Relaxed structures: F-43m AlSb(111)B on R-3m B(10-11)

4 cells of AlSb(111)B on 3 of B(10-11), with [1-10] along [2-31-1]; the film is strained by +1.0% and −2.7% in the plane and +0.5% along its normal. The learned potential PET-MAD placed the film on the substrate, for up to three pairs of terminations. DFT then relaxed up to 6 Å on each side of the interface, with the rest of the substrate held and the rest of the film rigid, and the same atoms of each slab alone.

The interface (28 Al, 144 B and 28 Sb atoms), relaxed in r2SCAN+rVV10:
200
Lattice="-7.344 -4.4025 0 7.344 -4.4025 0 0 0 51.84" pbc="T T F"
B -4.895 -3.325 6.632
B 0.001 -3.325 6.632
B 4.897 -3.325 6.632
B -2.446 -6.132 6.681
B 2.45 -6.132 6.681
B 0.002 -1.73 6.681
B -0.899 -6.924 7.07
B 0.896 -6.925 7.068
B -3.347 -2.522 7.07
B -1.552 -2.523 7.068
B 1.549 -2.522 7.07
B 3.344 -2.523 7.068
B -5.786 -3.996 7.928
B -4.008 -3.996 7.929
B -0.89 -3.996 7.928
B 0.888 -3.996 7.929
B 4.006 -3.996 7.928
B 5.784 -3.996 7.929
B -3.322 -5.492 7.994
B -1.572 -5.492 7.995
B 1.574 -5.492 7.994
B 3.324 -5.492 7.995
B -0.874 -1.09 7.994
B 0.876 -1.09 7.995
B -1.005 -6.967 8.86
B 1.007 -6.967 8.86
B -3.453 -2.564 8.86
B -1.441 -2.565 8.86
B 1.443 -2.564 8.86
B 3.455 -2.565 8.86
B -4.896 -3.492 9.344
B 0 -3.492 9.344
B 4.896 -3.492 9.344
B -2.448 -6.112 9.431
B 2.448 -6.112 9.431
B 0 -1.71 9.431
B 0.001 -6.441 10.467
B -2.447 -2.038 10.467
B 2.449 -2.038 10.467
B -4.896 -4.636 10.56
B 0 -4.636 10.56
B 4.896 -4.636 10.56
B -3.453 -5.583 11.043
B -1.443 -5.583 11.043
B 1.443 -5.583 11.043
B 3.453 -5.583 11.043
B -1.005 -1.181 11.043
B 1.005 -1.181 11.043
B -0.871 -7.053 11.89
B 0.871 -7.053 11.89
B -3.319 -2.65 11.89
B -1.577 -2.65 11.89
B 1.577 -2.65 11.89
B 3.319 -2.65 11.89
B -5.767 -4.156 11.97
B -4.025 -4.156 11.97
B -0.871 -4.156 11.97
B 0.871 -4.156 11.97
B 4.025 -4.156 11.97
B 5.767 -4.156 11.97
B -3.453 -5.625 12.817
B -1.443 -5.625 12.817
B 1.443 -5.625 12.817
B 3.453 -5.625 12.817
B -1.005 -1.223 12.817
B 1.005 -1.223 12.817
B 0 -6.568 13.319
B -2.448 -2.166 13.319
B 2.448 -2.166 13.319
B -4.896 -4.781 13.41
B 0 -4.781 13.41
B 4.896 -4.781 13.41
B -2.448 -5.066 14.465
B 2.448 -5.066 14.465
B 0 -0.664 14.465
B 0 -7.682 14.557
B -2.448 -3.279 14.557
B 2.448 -3.279 14.557
B -5.901 -4.222 15.059
B -3.891 -4.222 15.059
B -1.005 -4.222 15.059
B 1.005 -4.222 15.059
B 3.891 -4.222 15.059
B 5.901 -4.222 15.059
B -3.319 -5.691 15.905
B -1.577 -5.691 15.905
B 1.577 -5.691 15.905
B 3.319 -5.691 15.905
B -0.871 -1.289 15.905
B 0.871 -1.289 15.905
B -0.871 -7.197 15.986
B 0.871 -7.197 15.986
B -3.319 -2.795 15.986
B -1.577 -2.795 15.986
B 1.577 -2.795 15.986
B 3.319 -2.795 15.986
B -5.901 -4.264 16.832
B -3.891 -4.264 16.832
B -1.005 -4.264 16.832
B 1.005 -4.264 16.832
B 3.891 -4.264 16.832
B 5.901 -4.264 16.832
B -2.453 -5.208 17.323
B 2.457 -5.207 17.343
B -0.003 -0.795 17.326
B 0 -7.816 17.429
B -2.449 -3.422 17.424
B 2.446 -3.423 17.429
B -2.461 -6.329 18.537
B -4.883 -3.696 18.48
B -0.017 -3.7 18.462
B 4.894 -3.721 18.509
B 2.471 -6.307 18.604
B -0.022 -1.909 18.554
B -1.024 -7.264 19.045
B 1.022 -7.267 19.039
B 1.428 -2.892 19.009
B -3.463 -2.865 19.125
B 3.467 -2.888 19.07
B -1.458 -2.831 19.06
B -3.343 -5.842 19.945
B -1.582 -5.821 19.939
B -5.779 -4.326 19.885
B -4.055 -4.339 19.94
B -0.87 -4.299 19.899
B 0.865 -4.34 19.91
B 0.906 -1.44 19.94
B 1.55 -5.855 20.017
B 4.031 -4.324 20.032
B 5.77 -4.288 19.988
B -0.851 -1.379 20.014
B 3.309 -5.843 20.098
B -0.917 -7.251 20.818
B 0.863 -7.311 20.806
B 1.58 -2.91 20.763
B 3.376 -2.862 20.849
B -1.482 -2.828 20.814
B -3.44 -2.945 20.914
B 0.002 -3.74 21.333
B -2.449 -6.349 21.363
B -5.013 -3.84 21.362
B 4.921 -3.649 21.428
B 0.125 -2.032 21.361
B 2.341 -6.504 21.481
Al -1.941 -4.521 22.168
Sb -5.751 -5.257 23.14
Al 0.464 -3.645 23.364
Sb 1.871 -5.853 23.618
Sb 5.135 -3.898 23.698
Al 0.254 -7.832 24.58
Al -3.43 -6.045 24.555
Sb -1.776 -3.814 24.813
Al 4.133 -5.989 24.929
Sb 0.085 -8.07 27.278
Sb -3.636 -5.921 27.294
Sb 0.053 -3.686 27.397
Sb 3.731 -5.87 27.5
Al -1.126 -5.888 28.278
Al -4.798 -3.687 28.278
Al 2.546 -3.687 28.278
Al -1.126 -1.485 28.278
Sb -1.159 -5.888 30.946
Sb -4.831 -3.687 30.946
Sb 2.513 -3.687 30.946
Sb -1.159 -1.485 30.946
Al 1.322 -5.888 31.855
Al -2.35 -3.687 31.855
Al 4.994 -3.687 31.855
Al 1.322 -1.485 31.855
Sb 1.289 -5.888 34.523
Sb -2.383 -3.687 34.523
Sb 4.961 -3.687 34.523
Sb 1.289 -1.485 34.523
Al 0.098 -8.089 35.432
Al -3.574 -5.888 35.432
Al 3.77 -5.888 35.432
Al 0.098 -3.687 35.432
Sb 0.065 -8.089 38.1
Sb -3.607 -5.888 38.1
Sb 3.737 -5.888 38.1
Sb 0.065 -3.687 38.1
Al -1.126 -5.888 39.009
Al -4.798 -3.687 39.009
Al 2.546 -3.687 39.009
Al -1.126 -1.485 39.009
Sb -1.079 -5.862 41.659
Sb -4.759 -3.68 41.688
Sb 2.558 -3.682 41.662
Sb -1.079 -1.496 41.66
Al 5.066 -3.679 42.48
Al 1.393 -5.884 42.642
Al -2.274 -3.68 42.643
Al 1.394 -1.478 42.641
Sb 5.093 -3.684 45.188
Al 0.413 -8.093 45.279
Al 3.808 -6.05 45.275
Al -3.548 -5.73 45.279
Sb 1.25 -5.638 45.332
Sb -1.915 -3.693 45.318
Sb 1.242 -1.746 45.329

The strained slab of F-43m AlSb(111)B alone (28 Al and 28 Sb atoms), relaxed in r2SCAN+rVV10:
56
Lattice="-7.344 -4.4025 0 7.344 -4.4025 0 0 0 35.84" pbc="T T F"
Al -1.381 -5.959 6.542
Sb 1.077 -1.565 7.364
Sb 0.991 -5.967 7.741
Sb -2.539 -3.868 7.72
Sb 4.809 -3.657 7.711
Al 3.582 -5.961 8.316
Al -0.021 -8.318 8.659
Al -3.972 -5.967 8.674
Al -0.022 -3.617 8.661
Sb 3.61 -5.967 11.086
Sb -0.064 -8.174 11.297
Sb -3.746 -5.968 11.306
Sb -0.064 -3.761 11.299
Al -1.252 -5.968 12.15
Al -4.924 -3.767 12.15
Al 2.42 -3.766 12.15
Al -1.252 -1.565 12.15
Sb -1.284 -5.968 14.818
Sb -4.956 -3.766 14.818
Sb 2.388 -3.766 14.818
Sb -1.284 -1.565 14.818
Al 1.196 -5.968 15.727
Al -2.476 -3.767 15.727
Al 4.868 -3.767 15.727
Al 1.196 -1.565 15.727
Sb 1.164 -5.968 18.395
Sb -2.508 -3.766 18.395
Sb 4.836 -3.766 18.395
Sb 1.164 -1.565 18.395
Al -0.028 -8.169 19.304
Al -3.7 -5.968 19.304
Al 3.644 -5.968 19.304
Al -0.028 -3.767 19.304
Sb -0.06 -8.169 21.972
Sb -3.732 -5.968 21.972
Sb 3.612 -5.968 21.972
Sb -0.06 -3.766 21.972
Al -1.252 -5.968 22.881
Al -4.924 -3.767 22.881
Al 2.42 -3.766 22.881
Al -1.252 -1.565 22.881
Sb -1.204 -5.942 25.531
Sb 2.433 -3.761 25.534
Sb -1.204 -1.576 25.532
Sb -4.884 -3.76 25.56
Al 4.941 -3.759 26.352
Al 1.268 -5.964 26.514
Al -2.4 -3.76 26.515
Al 1.269 -1.558 26.513
Al 3.683 -6.13 29.148
Sb 4.968 -3.764 29.06
Al 0.288 -8.173 29.151
Al -3.673 -5.81 29.151
Sb 1.124 -5.717 29.204
Sb -2.04 -3.773 29.191
Sb 1.117 -1.826 29.201

The interface (28 Al, 144 B and 28 Sb atoms), relaxed in r2SCAN+rVV10:
200
Lattice="-7.344 -4.4025 0 7.344 -4.4025 0 0 0 53.76" pbc="T T F"
B -4.895 -3.325 6.819
B 0.001 -3.325 6.819
B 4.897 -3.325 6.819
B -2.446 -6.132 6.867
B 2.45 -6.132 6.867
B 0.002 -1.73 6.867
B -0.899 -6.924 7.256
B 0.896 -6.925 7.255
B -3.347 -2.522 7.256
B -1.552 -2.523 7.255
B 1.549 -2.522 7.256
B 3.344 -2.523 7.255
B -5.786 -3.996 8.114
B -4.008 -3.996 8.116
B -0.89 -3.996 8.114
B 0.888 -3.996 8.116
B 4.006 -3.996 8.114
B 5.784 -3.996 8.116
B -3.322 -5.492 8.18
B -1.572 -5.492 8.182
B 1.574 -5.492 8.18
B 3.324 -5.492 8.182
B -0.874 -1.09 8.18
B 0.876 -1.09 8.182
B -1.005 -6.967 9.047
B 1.007 -6.967 9.046
B -3.453 -2.564 9.047
B -1.441 -2.565 9.046
B 1.443 -2.564 9.047
B 3.455 -2.565 9.046
B -4.896 -3.492 9.531
B 0 -3.492 9.531
B 4.896 -3.492 9.531
B -2.448 -6.112 9.617
B 2.448 -6.112 9.617
B 0 -1.71 9.617
B 0.001 -6.441 10.653
B -4.896 -4.636 10.746
B 0 -4.636 10.746
B 4.896 -4.636 10.746
B -2.447 -2.038 10.653
B 2.449 -2.038 10.653
B -3.453 -5.583 11.23
B -1.443 -5.583 11.23
B 1.443 -5.583 11.23
B 3.453 -5.583 11.23
B -1.005 -1.181 11.23
B 1.005 -1.181 11.23
B -0.871 -7.053 12.076
B 0.871 -7.053 12.076
B -3.319 -2.65 12.076
B -1.577 -2.65 12.076
B 1.577 -2.65 12.076
B 3.319 -2.65 12.076
B -5.767 -4.156 12.156
B -4.025 -4.156 12.156
B -0.871 -4.156 12.156
B 0.871 -4.156 12.156
B 4.025 -4.156 12.156
B 5.767 -4.156 12.156
B -3.453 -5.625 13.003
B -1.443 -5.625 13.003
B 1.443 -5.625 13.003
B 3.453 -5.625 13.003
B -1.005 -1.223 13.003
B 1.005 -1.223 13.003
B 0 -6.568 13.505
B -2.448 -2.166 13.505
B 2.448 -2.166 13.505
B -4.896 -4.781 13.597
B 0 -4.781 13.597
B 4.896 -4.781 13.597
B 0 -7.682 14.743
B -2.448 -5.066 14.652
B 2.448 -5.066 14.652
B -2.448 -3.279 14.743
B 2.448 -3.279 14.743
B 0 -0.664 14.652
B -5.901 -4.222 15.245
B -3.891 -4.222 15.245
B -1.005 -4.222 15.245
B 1.005 -4.222 15.245
B 3.891 -4.222 15.245
B 5.901 -4.222 15.245
B -3.319 -5.691 16.092
B -1.577 -5.691 16.092
B 1.577 -5.691 16.092
B 3.319 -5.691 16.092
B -0.871 -1.289 16.092
B 0.871 -1.289 16.092
B -0.871 -7.197 16.172
B 0.871 -7.197 16.172
B -3.319 -2.795 16.172
B -1.577 -2.795 16.172
B 1.577 -2.795 16.172
B 3.319 -2.795 16.172
B -5.901 -4.264 17.019
B -3.891 -4.264 17.019
B -1.005 -4.264 17.019
B 1.005 -4.264 17.019
B 3.891 -4.264 17.019
B 5.901 -4.264 17.019
B -2.472 -5.204 17.518
B 2.455 -5.208 17.53
B 0.018 -0.797 17.508
B -0.003 -7.812 17.614
B -2.441 -3.415 17.603
B 2.444 -3.434 17.609
B 0.043 -3.692 18.648
B -4.871 -3.718 18.712
B 4.821 -3.691 18.689
B 0.036 -1.919 18.722
B -2.515 -6.317 18.761
B 2.468 -6.287 18.802
B -1.018 -7.268 19.127
B -1.466 -2.86 19.104
B 1.055 -7.267 19.254
B -3.478 -2.853 19.337
B 1.455 -2.848 19.365
B 3.426 -2.849 19.413
B -0.922 -4.305 19.981
B 5.805 -4.306 20.01
B -0.961 -1.436 20.02
B -1.501 -5.839 20.051
B 1.555 -5.812 20.223
B -5.774 -4.33 20.159
B -4.04 -4.334 20.225
B 0.798 -4.312 20.178
B 4.078 -4.311 20.247
B 0.789 -1.415 20.218
B -3.251 -5.817 20.285
B 3.295 -5.799 20.286
B -1.687 -2.884 20.833
B -0.765 -7.292 20.858
B 0.938 -7.292 21.02
B -3.454 -2.878 21.12
B 1.162 -2.87 21.139
B 3.719 -2.869 21.21
B -0.299 -3.75 21.478
B 5.222 -3.757 21.542
B -0.316 -2.004 21.503
B -2.101 -6.405 21.572
B -4.964 -3.77 21.643
B 2.374 -6.407 21.688
Sb 2.369 -2.89 23.142
Sb -1.063 -4.96 23.241
Sb -1.099 -0.835 23.26
Al 1.78 -5.471 23.577
Al -5.464 -4.696 23.571
Al -2.96 -2.915 23.635
Al -2.357 -7.312 23.715
Sb 1.572 -5.155 26.269
Sb -5.788 -5.036 26.254
Sb -2.188 -2.895 26.336
Sb -2.182 -7.282 26.381
Al 0.347 -2.896 27.14
Al 0.346 -7.296 27.23
Al -3.353 -5.052 27.27
Al 4.012 -5.127 27.267
Sb 0.362 -7.293 29.896
Sb -3.31 -5.092 29.896
Sb 4.034 -5.092 29.896
Sb 0.362 -2.891 29.896
Al -0.829 -5.092 30.805
Al -4.501 -2.891 30.805
Al 2.843 -2.891 30.805
Al -0.829 -0.69 30.805
Sb -0.862 -5.092 33.473
Sb -4.534 -2.891 33.473
Sb 2.81 -2.891 33.473
Sb -0.862 -0.69 33.473
Al -2.053 -7.293 34.382
Al -5.725 -5.092 34.382
Al 1.619 -5.092 34.382
Al -2.053 -2.891 34.382
Sb -2.086 -7.293 37.05
Sb -5.758 -5.092 37.05
Sb 1.586 -5.092 37.05
Sb -2.086 -2.891 37.05
Al 0.395 -7.293 37.959
Al -3.277 -5.092 37.959
Al 4.067 -5.092 37.959
Al 0.395 -2.891 37.959
Sb 0.362 -7.293 40.627
Sb -3.31 -5.092 40.627
Sb 4.034 -5.092 40.627
Sb 0.362 -2.891 40.627
Al -4.492 -2.889 41.061
Al -0.813 -5.068 41.643
Al -0.814 -0.715 41.644
Al 2.809 -2.891 41.653
Sb -4.475 -2.893 43.577
Sb -0.748 -5.005 44.432
Sb 2.755 -2.894 44.444
Sb -0.752 -0.78 44.431
Al -1.998 -7.294 44.582
Al 1.876 -5.47 45.184
Al -5.472 -4.725 45.175
Al -2.413 -2.897 45.187
Sb -4.459 -2.905 47.113

The strained slab of F-43m AlSb(111)B alone (28 Al and 28 Sb atoms), relaxed in r2SCAN+rVV10:
56
Lattice="-7.344 -4.4025 0 7.344 -4.4025 0 0 0 38.4" pbc="T T F"
Sb -1.212 -5.162 6.935
Sb 6.131 -5.029 6.937
Sb 2.633 -2.895 6.902
Al 1.012 -4.523 8.146
Al 1.012 -1.268 8.145
Al -2.341 -7.296 8.152
Al -1.732 -2.895 8.15
Sb -5.977 -5.067 10.72
Sb 1.367 -5.123 10.722
Sb -2.369 -2.893 10.736
Sb -2.325 -7.296 10.789
Al 0.149 -7.296 11.65
Al 0.156 -2.893 11.624
Al -3.507 -5.11 11.656
Al 3.837 -5.079 11.656
Sb 0.197 -7.296 14.316
Sb -3.475 -5.095 14.316
Sb 3.869 -5.095 14.316
Sb 0.197 -2.893 14.316
Al -0.994 -5.095 15.225
Al -4.666 -2.894 15.225
Al 2.678 -2.894 15.225
Al -0.994 -0.692 15.225
Sb -1.027 -5.095 17.893
Sb -4.699 -2.893 17.893
Sb 2.645 -2.893 17.893
Sb -1.027 -0.692 17.893
Al -2.219 -7.296 18.802
Al -5.891 -5.095 18.802
Al 1.453 -5.095 18.802
Al -2.219 -2.894 18.802
Sb -2.251 -7.296 21.47
Sb -5.923 -5.095 21.47
Sb 1.421 -5.095 21.47
Sb -2.251 -2.893 21.47
Al 0.23 -7.296 22.378
Al -3.443 -5.095 22.378
Al 3.902 -5.095 22.378
Al 0.23 -2.894 22.378
Sb 0.197 -7.296 25.046
Sb -3.475 -5.095 25.046
Sb 3.869 -5.095 25.046
Sb 0.197 -2.893 25.046
Al -4.657 -2.892 25.48
Al -0.978 -5.071 26.062
Al 2.643 -2.894 26.073
Al -0.979 -0.717 26.063
Sb -4.641 -2.895 27.996
Sb -0.913 -5.007 28.851
Sb 2.589 -2.897 28.864
Sb -0.918 -0.782 28.851
Al -2.164 -7.296 29.002
Al 1.71 -5.473 29.603
Al -5.638 -4.728 29.594
Al -2.578 -2.9 29.606
Sb -4.624 -2.908 31.533
